Relaxed structures: P4/mmm TiAlN2(001) [rock salt (100)] on I4/mmm Bi2O2Se(103)

12 cells of TiAlN2(001) on 3 of Bi2O2Se(103), with [3-20] along [3-3-1]; the film is strained by −0.3% and −3.7% in the plane and +1.9% along its normal. The learned potential PET-MAD placed the film on the substrate, for up to three pairs of terminations. DFT then relaxed up to 6 Å on each side of the interface, with the rest of the substrate held and the rest of the film rigid, and the same atoms of each slab alone.

The strained slab of P4/mmm TiAlN2(001) [rock salt (100)] alone (36 Al, 72 N and 36 Ti atoms), relaxed in r2SCAN+rVV10:
144
Lattice="-5.8267 -8.4443 0 5.8267 -8.4443 0 0 0 24" pbc="T T F"
N 0.489 -15.021 6.627
N -2.424 -12.206 6.628
N 0.489 -12.206 6.627
N -2.424 -9.391 6.626
N 0.489 -9.391 6.628
N 3.403 -9.391 6.627
N -2.424 -6.576 6.628
N 0.489 -6.576 6.626
N 3.403 -6.576 6.626
N -2.424 -3.762 6.626
N 0.489 -3.762 6.627
N 0.489 -0.947 6.627
Ti -0.967 -13.613 6.7
Ti 1.946 -13.613 6.7
Ti -3.881 -10.798 6.7
Ti -0.967 -10.798 6.7
Ti 1.946 -10.798 6.7
Ti -3.881 -7.984 6.7
Ti -0.967 -7.984 6.7
Ti 1.946 -7.984 6.7
Ti 4.859 -7.984 6.7
Ti -0.967 -5.169 6.7
Ti 1.946 -5.169 6.7
Ti -0.967 -2.354 6.7
Al 0.49 -15.021 8.771
N -0.967 -13.613 8.756
N 1.946 -13.613 8.756
Al -2.424 -12.206 8.771
Al 0.49 -12.206 8.771
N -3.881 -10.799 8.756
N -0.967 -10.799 8.756
N 1.946 -10.798 8.756
Al -2.424 -9.391 8.771
Al 0.489 -9.391 8.771
Al 3.403 -9.391 8.771
N -3.881 -7.984 8.756
N -0.967 -7.983 8.756
N 1.946 -7.984 8.756
N 4.859 -7.984 8.756
Al -2.424 -6.576 8.771
Al 0.49 -6.576 8.771
Al 3.403 -6.576 8.771
N -0.967 -5.169 8.756
N 1.946 -5.169 8.756
Al -2.424 -3.762 8.771
Al 0.489 -3.762 8.771
N -0.967 -2.354 8.756
Al 0.49 -0.947 8.771
N 0.49 -15.021 10.878
Ti -0.967 -13.613 10.886
Ti 1.946 -13.613 10.886
N -2.424 -12.206 10.878
N 0.49 -12.206 10.878
Ti -3.88 -10.799 10.886
Ti -0.967 -10.799 10.886
Ti 1.946 -10.798 10.886
N -2.424 -9.391 10.878
N 0.49 -9.391 10.878
N 3.403 -9.391 10.878
Ti -3.88 -7.984 10.886
Ti -0.967 -7.984 10.886
Ti 1.946 -7.984 10.886
Ti 4.86 -7.984 10.886
N -2.424 -6.576 10.878
N 0.49 -6.576 10.878
N 3.403 -6.576 10.878
Ti -0.967 -5.169 10.886
Ti 1.946 -5.169 10.886
N -2.424 -3.762 10.878
N 0.49 -3.762 10.878
Ti -0.967 -2.354 10.886
N 0.49 -0.947 10.878
Al 0.49 -15.021 13.006
N -0.967 -13.613 13.006
N 1.947 -13.613 13.006
Al -2.424 -12.206 13.006
Al 0.49 -12.206 13.006
N -3.88 -10.799 13.006
N -0.967 -10.799 13.006
N 1.947 -10.799 13.006
Al -2.424 -9.391 13.006
Al 0.49 -9.391 13.006
Al 3.403 -9.391 13.006
N -3.88 -7.984 13.006
N -0.967 -7.984 13.006
N 1.946 -7.984 13.006
N 4.86 -7.984 13.006
Al -2.424 -6.576 13.006
Al 0.49 -6.576 13.006
Al 3.403 -6.576 13.006
N -0.967 -5.169 13.006
N 1.947 -5.169 13.006
Al -2.424 -3.762 13.006
Al 0.49 -3.762 13.006
N -0.967 -2.354 13.006
Al 0.49 -0.947 13.006
N 0.49 -15.021 15.12
Ti -0.967 -13.614 15.123
Ti 1.947 -13.614 15.123
N -2.423 -12.207 15.12
N 0.49 -12.207 15.12
Ti -3.88 -10.799 15.123
Ti -0.967 -10.799 15.123
Ti 1.947 -10.799 15.123
N -2.423 -9.392 15.12
N 0.49 -9.392 15.12
N 3.403 -9.392 15.12
Ti -3.88 -7.984 15.123
Ti -0.967 -7.984 15.123
Ti 1.947 -7.984 15.123
Ti 4.86 -7.984 15.123
N -2.423 -6.577 15.12
N 0.49 -6.577 15.12
N 3.403 -6.577 15.12
Ti -0.967 -5.17 15.123
Ti 1.947 -5.169 15.123
N -2.423 -3.762 15.12
N 0.49 -3.762 15.12
Ti -0.967 -2.355 15.123
N 0.49 -0.947 15.12
Al 0.489 -15.018 17.23
Al -2.424 -12.203 17.23
Al 0.489 -12.203 17.23
Al -2.424 -9.389 17.23
Al 0.489 -9.389 17.23
Al 3.403 -9.389 17.23
Al -2.424 -6.574 17.23
Al 0.489 -6.574 17.23
Al 3.403 -6.574 17.23
Al -2.424 -3.759 17.23
Al 0.489 -3.759 17.23
Al 0.489 -0.944 17.23
N -0.971 -13.613 17.316
N 1.942 -13.613 17.316
N -3.884 -10.798 17.316
N -0.971 -10.798 17.316
N 1.942 -10.798 17.316
N -3.884 -7.983 17.316
N -0.971 -7.983 17.316
N 1.942 -7.983 17.316
N 4.856 -7.983 17.316
N -0.971 -5.168 17.316
N 1.942 -5.168 17.316
N -0.971 -2.353 17.316

The interface (36 Al, 48 Bi, 72 N, 48 O, 24 Se and 36 Ti atoms), relaxed in r2SCAN+rVV10:
264
Lattice="-5.8267 -8.4443 0 5.8267 -8.4443 0 0 0 48" pbc="T T F"
O -1.971 -10.204 7.047
O 1.914 -10.204 7.047
O -0.029 -1.759 7.047
Bi -1.965 -12.443 7.576
Bi 1.919 -12.443 7.576
Bi -0.023 -3.998 7.576
Se -0.012 -14.897 7.841
Se -1.955 -6.453 7.841
Se 1.93 -6.453 7.841
Bi -3.964 -9.367 7.88
Bi -0.08 -9.367 7.88
Bi 3.804 -9.367 7.88
O -0.02 -11.511 8.385
O -1.963 -3.067 8.385
O 1.922 -3.067 8.385
O -1.952 -12.75 9.771
O 1.933 -12.75 9.771
O -0.009 -4.306 9.771
Bi -3.889 -6.596 10.174
Bi -0.004 -6.596 10.174
Bi 3.88 -6.596 10.174
Se -1.916 -9.255 10.404
Se 1.968 -9.255 10.404
Se 0.026 -0.81 10.404
Bi -0.011 -11.906 10.724
Bi -1.953 -3.462 10.724
Bi 1.931 -3.462 10.724
O -0.008 -14.091 11.192
O -1.95 -5.647 11.192
O 1.934 -5.647 11.192
O -3.885 -7.039 12.556
O 0 -7.039 12.556
O 3.885 -7.039 12.556
Bi -3.884 -9.292 13.091
Bi 0 -9.292 13.091
Bi 3.885 -9.292 13.091
Se -1.942 -11.931 13.259
Se 1.942 -11.931 13.259
Se 0 -3.487 13.259
Bi 0 -14.57 13.426
Bi -1.942 -6.126 13.426
Bi 1.942 -6.126 13.426
O 0 -16.823 13.962
O -1.942 -8.379 13.962
O 1.942 -8.379 13.962
O -3.884 -9.719 15.367
O 0 -9.719 15.367
O 3.885 -9.719 15.367
Bi 0 -11.972 15.903
Bi -1.942 -3.528 15.903
Bi 1.942 -3.528 15.903
Se -3.884 -6.167 16.07
Se 0 -6.167 16.07
Se 3.885 -6.167 16.07
Bi -1.942 -8.806 16.238
Bi 1.942 -8.806 16.238
Bi 0 -0.362 16.238
O -1.942 -11.059 16.773
O 1.942 -11.059 16.773
O 0 -2.615 16.773
O 0 -12.4 18.179
O -1.942 -3.955 18.179
O 1.942 -3.955 18.179
Bi 0 -14.653 18.715
Bi -1.942 -6.208 18.715
Bi 1.942 -6.208 18.715
Se -3.884 -8.848 18.882
Se 0 -8.848 18.882
Se 3.885 -8.848 18.882
Bi -1.942 -11.487 19.049
Bi 1.942 -11.487 19.049
Bi 0 -3.042 19.049
O -1.942 -13.74 19.585
O 1.942 -13.74 19.585
O 0 -5.295 19.585
O 0 -15.08 20.991
O -1.942 -6.636 20.991
O 1.942 -6.636 20.991
Bi -1.942 -8.889 21.526
Bi 1.942 -8.889 21.526
Bi 0 -0.444 21.526
Se 0 -11.528 21.694
Se -1.942 -3.084 21.694
Se 1.942 -3.084 21.694
Bi -3.885 -5.723 21.861
Bi 0 -5.723 21.861
Bi 3.885 -5.723 21.861
O -3.884 -7.976 22.396
O 0 -7.976 22.396
O 3.885 -7.976 22.396
O -1.944 -9.43 23.796
O 1.909 -9.326 23.822
O 0.03 -0.87 23.824
Bi 2.001 -11.516 24.227
Bi -0.056 -3.059 24.232
Bi -1.948 -11.699 24.337
Se -1.932 -5.866 24.364
Se 0.039 -14.353 24.498
Se 1.885 -5.909 24.454
Bi -0.014 -8.459 24.583
Bi -3.875 -8.44 24.581
Bi 3.875 -8.055 24.699
O -3.879 -10.764 25.243
O -0.009 -10.797 25.241
O 3.888 -10.617 25.232
O 2.073 -12.166 26.54
O -0.112 -3.713 26.552
O -1.964 -12.28 26.709
Bi -3.767 -5.889 26.891
Bi -0.11 -5.869 26.855
Bi 3.881 -10.987 27.337
Bi 0.015 -11.135 27.388
Bi -3.888 -11.026 27.395
Se -1.921 -8.921 27.467
Se 1.75 -8.794 27.495
Se 0.188 -0.296 27.497
Bi 3.762 -5.906 27.58
O -1.924 -5.365 28.123
O 1.472 -5.419 28.218
O 0.576 -13.8 28.255
Al -1.909 -5.541 29.924
Al 0.928 -13.988 30
Al -1.912 -8.426 30
Al 1.068 -8.424 30.041
Al 1.092 -5.552 29.99
Al -4.893 -8.414 30.055
N -3.395 -7.005 30.244
N -0.423 -7.005 30.236
Al -1.896 -14.013 30.312
N -0.462 -15.465 30.442
N 2.448 -12.6 30.392
N -3.394 -9.824 30.376
N -0.427 -9.825 30.379
N 2.469 -7.027 30.433
N -0.432 -4.159 30.376
N -0.463 -12.586 30.487
Al -1.909 -11.217 30.536
Al 1.02 -11.217 30.549
N 2.485 -9.818 30.475
Al 3.918 -8.404 30.515
N 2.47 -4.145 30.479
Al -1.908 -2.776 30.536
Al 0.99 -2.774 30.544
N -0.476 -1.372 30.475
Ti -3.368 -6.988 32.36
Ti -0.449 -6.989 32.355
Ti -0.414 -15.427 32.499
Ti 2.462 -12.668 32.521
Ti -3.372 -9.76 32.531
Ti -0.448 -9.759 32.531
Ti 2.422 -6.983 32.495
Ti -0.451 -4.225 32.52
N -1.909 -14.037 32.611
Ti -0.441 -12.642 32.555
N -1.91 -11.2 32.577
N 1.005 -11.213 32.582
Ti 2.442 -9.79 32.578
N -1.909 -8.373 32.596
N 3.918 -8.388 32.602
N -1.908 -5.61 32.624
Ti 2.449 -4.199 32.551
N -1.908 -2.781 32.58
N 1.003 -2.77 32.58
Ti -0.433 -1.347 32.578
N 1.016 -14.04 32.654
N -4.81 -8.384 32.653
N 0.991 -8.384 32.656
N 0.993 -5.597 32.652
N -0.456 -15.436 34.72
Al -1.91 -14.036 34.674
Al 1.021 -14.042 34.676
N -0.454 -12.614 34.714
N 2.463 -12.617 34.707
Al -1.91 -11.203 34.67
Al 1.003 -11.215 34.68
N -3.362 -9.808 34.704
N -0.457 -9.808 34.704
N 2.463 -9.81 34.716
Al -4.805 -8.38 34.677
Al -1.909 -8.371 34.653
Al 0.987 -8.379 34.676
Al 3.917 -8.385 34.677
N -3.361 -6.992 34.714
N -0.457 -6.992 34.714
N 2.464 -6.991 34.719
Al -1.909 -5.609 34.654
Al 0.988 -5.599 34.675
N -0.454 -4.173 34.706
N 2.462 -4.17 34.713
Al -1.909 -2.783 34.673
Al 1.006 -2.772 34.679
N -0.454 -1.365 34.715
Ti -0.452 -15.435 36.828
N -1.909 -14.028 36.828
N 1.004 -14.028 36.828
Ti -0.453 -12.62 36.828
Ti 2.461 -12.62 36.828
N -1.909 -11.213 36.828
N 1.004 -11.213 36.828
Ti -3.366 -9.805 36.828
Ti -0.452 -9.805 36.828
Ti 2.461 -9.805 36.828
N -4.823 -8.398 36.828
N -1.909 -8.398 36.828
N 1.004 -8.398 36.828
N 3.917 -8.398 36.828
Ti -3.366 -6.991 36.828
Ti -0.452 -6.991 36.828
Ti 2.461 -6.991 36.828
N -1.909 -5.583 36.828
N 1.004 -5.583 36.828
Ti -0.452 -4.176 36.828
Ti 2.461 -4.176 36.828
N -1.909 -2.768 36.828
N 1.004 -2.768 36.828
Ti -0.452 -1.361 36.828
N -0.454 -15.434 38.935
Al -1.909 -14.026 38.934
Al 1.005 -14.026 38.934
N -0.454 -12.619 38.935
N 2.459 -12.619 38.935
Al -1.909 -11.212 38.934
Al 1.005 -11.212 38.934
N -3.367 -9.805 38.935
N -0.454 -9.805 38.935
N 2.459 -9.805 38.935
Al -4.822 -8.397 38.934
Al -1.909 -8.397 38.934
Al 1.005 -8.397 38.934
Al 3.918 -8.397 38.934
N -3.367 -6.99 38.935
N -0.454 -6.99 38.935
N 2.459 -6.99 38.935
Al -1.909 -5.582 38.934
Al 1.005 -5.582 38.934
N -0.454 -4.175 38.935
N 2.459 -4.175 38.935
Al -1.909 -2.767 38.934
Al 1.005 -2.767 38.934
N -0.454 -1.36 38.935
Ti -0.454 -15.435 40.969
N -1.911 -14.027 41.036
N 1.003 -14.027 41.036
Ti -0.454 -12.62 40.969
Ti 2.459 -12.62 40.969
N -1.911 -11.212 41.036
N 1.003 -11.212 41.036
Ti -3.368 -9.806 40.969
Ti -0.454 -9.805 40.969
Ti 2.459 -9.805 40.969
N -4.824 -8.397 41.036
N -1.911 -8.397 41.036
N 1.003 -8.397 41.036
N 3.916 -8.397 41.036
Ti -3.368 -6.991 40.969
Ti -0.454 -6.991 40.969
Ti 2.459 -6.991 40.969
N -1.911 -5.583 41.036
N 1.003 -5.583 41.036
Ti -0.454 -4.176 40.969
Ti 2.459 -4.176 40.969
N -1.911 -2.768 41.036
N 1.003 -2.768 41.036
Ti -0.454 -1.361 40.969

The strained slab of P4/mmm TiAlN2(001) [rock salt (100)] alone (36 Al, 72 N and 36 Ti atoms), relaxed in r2SCAN+rVV10:
144
Lattice="-5.8267 -8.4443 0 5.8267 -8.4443 0 0 0 24" pbc="T T F"
N -0.453 -15.429 6.653
N -0.453 -12.614 6.654
N 2.461 -12.614 6.653
N -3.366 -9.799 6.653
N -0.453 -9.799 6.653
N 2.461 -9.799 6.653
N -3.366 -6.985 6.653
N -0.453 -6.984 6.654
N 2.461 -6.985 6.653
N -0.453 -4.17 6.653
N 2.461 -4.17 6.653
N -0.453 -1.355 6.654
Al -1.909 -14.021 6.758
Al 1.004 -14.021 6.758
Al -1.909 -11.207 6.758
Al 1.004 -11.207 6.758
Al 3.917 -11.207 6.758
Al -4.823 -8.392 6.758
Al -1.909 -8.392 6.758
Al 1.004 -8.392 6.758
Al 3.917 -8.392 6.758
Al -1.909 -5.577 6.758
Al 1.004 -5.577 6.758
Al 1.004 -2.762 6.758
Ti -0.453 -15.429 8.844
N -1.909 -14.022 8.843
N 1.004 -14.022 8.843
Ti -0.453 -12.614 8.844
Ti 2.461 -12.614 8.844
N -1.909 -11.207 8.843
N 1.004 -11.207 8.843
N 3.917 -11.207 8.843
Ti -3.366 -9.799 8.844
Ti -0.453 -9.799 8.844
Ti 2.461 -9.799 8.844
N -4.823 -8.392 8.843
N -1.909 -8.392 8.843
N 1.004 -8.392 8.843
N 3.917 -8.392 8.843
Ti -3.366 -6.985 8.844
Ti -0.453 -6.985 8.844
Ti 2.461 -6.985 8.844
N -1.909 -5.577 8.843
N 1.004 -5.577 8.843
Ti -0.453 -4.17 8.844
Ti 2.461 -4.17 8.844
N 1.004 -2.762 8.843
Ti -0.453 -1.355 8.844
N -0.452 -15.429 10.982
Al -1.909 -14.022 10.972
Al 1.004 -14.022 10.972
N -0.452 -12.614 10.982
N 2.461 -12.614 10.982
Al -1.909 -11.207 10.972
Al 1.004 -11.207 10.972
Al 3.918 -11.207 10.972
N -3.366 -9.8 10.982
N -0.453 -9.8 10.982
N 2.461 -9.799 10.982
Al -4.822 -8.392 10.972
Al -1.909 -8.392 10.972
Al 1.004 -8.392 10.972
Al 3.918 -8.392 10.972
N -3.366 -6.985 10.982
N -0.452 -6.985 10.982
N 2.461 -6.985 10.982
Al -1.909 -5.577 10.972
Al 1.004 -5.577 10.972
N -0.452 -4.17 10.982
N 2.461 -4.17 10.982
Al 1.004 -2.763 10.972
N -0.452 -1.355 10.982
Ti -0.452 -15.429 13.105
N -1.909 -14.022 13.105
N 1.004 -14.022 13.105
Ti -0.452 -12.614 13.105
Ti 2.461 -12.614 13.105
N -1.909 -11.207 13.105
N 1.004 -11.207 13.105
N 3.918 -11.207 13.105
Ti -3.366 -9.8 13.105
Ti -0.452 -9.8 13.105
Ti 2.461 -9.8 13.105
N -4.822 -8.392 13.105
N -1.909 -8.392 13.105
N 1.004 -8.392 13.105
N 3.918 -8.392 13.105
Ti -3.366 -6.985 13.105
Ti -0.452 -6.985 13.105
Ti 2.461 -6.985 13.105
N -1.909 -5.577 13.105
N 1.004 -5.577 13.105
Ti -0.452 -4.17 13.105
Ti 2.461 -4.17 13.105
N 1.004 -2.763 13.105
Ti -0.452 -1.355 13.105
N -0.454 -15.428 15.212
Al -1.909 -14.021 15.211
Al 1.005 -14.021 15.211
N -0.454 -12.614 15.212
N 2.459 -12.614 15.212
Al -1.909 -11.206 15.211
Al 1.005 -11.206 15.211
Al 3.918 -11.206 15.211
N -3.367 -9.799 15.212
N -0.454 -9.799 15.212
N 2.459 -9.799 15.212
Al -4.822 -8.391 15.211
Al -1.909 -8.391 15.211
Al 1.005 -8.391 15.211
Al 3.918 -8.391 15.211
N -3.367 -6.984 15.212
N -0.454 -6.984 15.212
N 2.459 -6.984 15.212
Al -1.909 -5.576 15.211
Al 1.005 -5.576 15.211
N -0.454 -4.169 15.212
N 2.459 -4.169 15.212
Al 1.005 -2.762 15.211
N -0.454 -1.354 15.212
Ti -0.454 -15.429 17.246
Ti -0.454 -12.615 17.246
Ti 2.459 -12.615 17.246
Ti -3.367 -9.8 17.246
Ti -0.454 -9.8 17.246
Ti 2.459 -9.8 17.246
Ti -3.367 -6.985 17.246
Ti -0.454 -6.985 17.246
Ti 2.459 -6.985 17.246
Ti -0.454 -4.17 17.246
Ti 2.459 -4.17 17.246
Ti -0.454 -1.355 17.246
N -1.91 -14.021 17.313
N 1.003 -14.021 17.313
N -1.911 -11.207 17.313
N 1.003 -11.206 17.313
N 3.916 -11.206 17.313
N -4.824 -8.392 17.313
N -1.91 -8.392 17.313
N 1.003 -8.392 17.313
N 3.916 -8.392 17.313
N -1.911 -5.577 17.313
N 1.003 -5.577 17.313
N 1.003 -2.762 17.313
